Relaxed structures: Fm-3m MgS(100) on P63/mmc MoTe2(0001)

5 cells of MgS(100) on 6 of MoTe2(0001), with [011] along [11-20]; the film is strained by +0.6% and −3.2% in the plane and +1.0% along its normal. The learned potential PET-MAD placed the film on the substrate, for up to three pairs of terminations. DFT then relaxed up to 6 Å on each side of the interface, with the rest of the substrate held and the rest of the film rigid, and the same atoms of each slab alone.

The interface (35 Mg, 24 Mo, 35 S and 48 Te atoms), relaxed in r2SCAN+rVV10:
142
Lattice="3.5458 0 0 0 18.4246 0 0 0 57.6" pbc="T T F"
Te 1.768 1.024 6.742
Te 3.541 4.094 6.742
Te 1.768 7.165 6.742
Te 3.541 10.236 6.742
Te 1.768 13.307 6.742
Te 3.541 16.378 6.742
Mo 3.539 2.048 8.532
Mo 1.766 5.119 8.532
Mo 3.539 8.19 8.532
Mo 1.766 11.26 8.532
Mo 3.539 14.331 8.532
Mo 1.766 17.402 8.532
Te 1.767 1.024 10.326
Te 3.54 4.094 10.326
Te 1.767 7.165 10.326
Te 3.54 10.236 10.326
Te 1.767 13.307 10.326
Te 3.54 16.377 10.326
Te 0 2.047 13.803
Te 1.773 5.118 13.803
Te 0 8.189 13.803
Te 1.773 11.259 13.803
Te 0 14.33 13.803
Te 1.773 17.401 13.803
Mo 1.773 1.024 15.599
Mo 0 4.094 15.599
Mo 1.773 7.165 15.599
Mo 0 10.236 15.599
Mo 1.773 13.307 15.599
Mo 0 16.377 15.599
Te 0 2.047 17.394
Te 1.773 5.118 17.394
Te 0 8.189 17.394
Te 1.773 11.259 17.394
Te 0 14.33 17.394
Te 1.773 17.401 17.394
Te 1.773 1.024 20.923
Te 0 4.094 20.923
Te 1.773 7.165 20.923
Te 0 10.236 20.923
Te 1.773 13.307 20.923
Te 0 16.377 20.923
Mo 0 2.047 22.719
Mo 1.773 5.118 22.719
Mo 0 8.189 22.719
Mo 1.773 11.259 22.719
Mo 0 14.33 22.719
Mo 1.773 17.401 22.719
Te 1.773 1.024 24.514
Te 0 4.094 24.514
Te 1.773 7.165 24.514
Te 0 10.236 24.514
Te 1.773 13.307 24.514
Te 0 16.377 24.514
Te 3.542 1.999 27.918
Te 1.769 5.115 27.882
Te 3.541 8.208 27.941
Te 1.769 11.269 28.039
Te 1.769 17.344 28.018
Te 3.541 14.298 28.08
Mo 1.769 1.021 29.739
Mo 3.542 4.075 29.663
Mo 1.768 7.142 29.703
Mo 3.542 10.2 29.801
Mo 3.542 16.365 29.842
Mo 1.768 13.285 29.88
Te 3.541 2.077 31.51
Te 1.77 5.079 31.451
Te 3.54 8.099 31.531
Te 1.769 11.19 31.611
Te 1.769 17.457 31.591
Te 3.54 14.329 31.67
S 1.735 1.515 35.067
S 1.734 5.209 35.103
S 1.735 8.905 35.067
S 1.734 12.581 35.089
S 1.734 16.26 35.093
Mg 3.507 3.357 35.248
Mg 3.507 7.063 35.237
Mg 3.507 14.419 35.206
Mg 3.507 10.745 35.256
Mg 3.507 18.1 35.255
Mg 1.735 1.52 37.71
Mg 1.735 5.212 37.713
Mg 1.735 8.899 37.71
Mg 1.735 12.588 37.712
Mg 1.735 16.253 37.712
S 3.508 3.362 37.771
S 3.508 7.059 37.768
S 3.508 10.739 37.773
S 3.507 14.42 37.766
S 3.508 18.105 37.773
S 1.735 1.525 40.368
Mg 3.508 3.368 40.368
S 1.735 5.21 40.368
Mg 3.508 7.053 40.368
S 1.735 8.895 40.368
Mg 3.508 10.738 40.368
S 1.735 12.58 40.368
Mg 3.508 14.422 40.368
S 1.735 16.265 40.368
Mg 3.508 18.108 40.368
Mg 1.735 1.525 42.984
S 3.508 3.368 42.984
Mg 1.735 5.21 42.984
S 3.508 7.053 42.984
Mg 1.735 8.895 42.984
S 3.508 10.738 42.984
Mg 1.735 12.58 42.984
S 3.508 14.422 42.984
Mg 1.735 16.265 42.984
S 3.508 18.108 42.984
S 1.735 1.525 45.599
Mg 3.508 3.368 45.599
S 1.735 5.21 45.599
Mg 3.508 7.053 45.599
S 1.735 8.895 45.599
Mg 3.508 10.738 45.599
S 1.735 12.58 45.599
Mg 3.508 14.422 45.599
S 1.735 16.265 45.599
Mg 3.508 18.108 45.599
S 3.507 3.365 48.181
S 3.507 7.05 48.181
S 3.507 10.735 48.181
S 3.507 14.419 48.181
S 3.507 18.104 48.181
Mg 1.734 1.524 48.266
Mg 1.734 5.209 48.266
Mg 1.734 8.894 48.266
Mg 1.734 12.579 48.266
Mg 1.734 16.264 48.266
Mg 3.505 3.366 50.703
Mg 3.505 7.051 50.703
Mg 3.505 10.736 50.703
Mg 3.505 14.421 50.703
Mg 3.505 18.106 50.703
S 1.734 1.521 50.893
S 1.734 5.206 50.893
S 1.734 8.891 50.893
S 1.734 12.576 50.893
S 1.734 16.261 50.893

The strained slab of Fm-3m MgS(100) alone (35 Mg and 35 S atoms), relaxed in r2SCAN+rVV10:
70
Lattice="3.5458 0 0 0 18.4246 0 0 0 30.24" pbc="T T F"
S 1.736 1.525 7.2
S 1.736 5.21 7.2
S 1.736 8.895 7.2
S 1.736 12.58 7.2
S 1.736 16.265 7.2
Mg 3.508 3.368 7.392
Mg 3.508 7.053 7.392
Mg 3.508 10.738 7.392
Mg 3.508 14.422 7.392
Mg 3.508 18.107 7.392
Mg 1.736 1.526 9.843
Mg 1.736 5.211 9.843
Mg 1.736 8.896 9.843
Mg 1.736 12.581 9.843
Mg 1.736 16.265 9.843
S 3.509 3.368 9.909
S 3.509 7.053 9.909
S 3.509 10.738 9.909
S 3.509 14.423 9.909
S 3.509 18.108 9.909
S 1.737 1.527 12.504
Mg 3.51 3.369 12.504
S 1.737 5.212 12.504
Mg 3.51 7.054 12.504
S 1.737 8.897 12.504
Mg 3.51 10.739 12.504
S 1.737 12.582 12.504
Mg 3.51 14.424 12.504
S 1.737 16.267 12.504
Mg 3.51 18.109 12.504
Mg 1.737 1.527 15.12
S 3.51 3.369 15.12
Mg 1.737 5.212 15.12
S 3.51 7.054 15.12
Mg 1.737 8.897 15.12
S 3.51 10.739 15.12
Mg 1.737 12.582 15.12
S 3.51 14.424 15.12
Mg 1.737 16.267 15.12
S 3.51 18.109 15.12
S 1.737 1.527 17.735
Mg 3.51 3.369 17.735
S 1.737 5.212 17.735
Mg 3.51 7.054 17.735
S 1.737 8.897 17.735
Mg 3.51 10.739 17.735
S 1.737 12.582 17.735
Mg 3.51 14.424 17.735
S 1.737 16.267 17.735
Mg 3.51 18.109 17.735
S 3.509 3.366 20.317
S 3.509 7.051 20.317
S 3.509 10.736 20.317
S 3.509 14.421 20.317
S 3.509 18.106 20.317
Mg 1.735 1.525 20.402
Mg 1.735 5.21 20.402
Mg 1.735 8.895 20.402
Mg 1.735 12.58 20.402
Mg 1.735 16.265 20.402
Mg 3.506 3.368 22.839
Mg 3.506 7.053 22.839
Mg 3.506 10.737 22.839
Mg 3.506 14.422 22.839
Mg 3.506 18.107 22.839
S 1.735 1.522 23.029
S 1.735 5.207 23.029
S 1.735 8.892 23.029
S 1.735 12.577 23.029
S 1.735 16.262 23.029
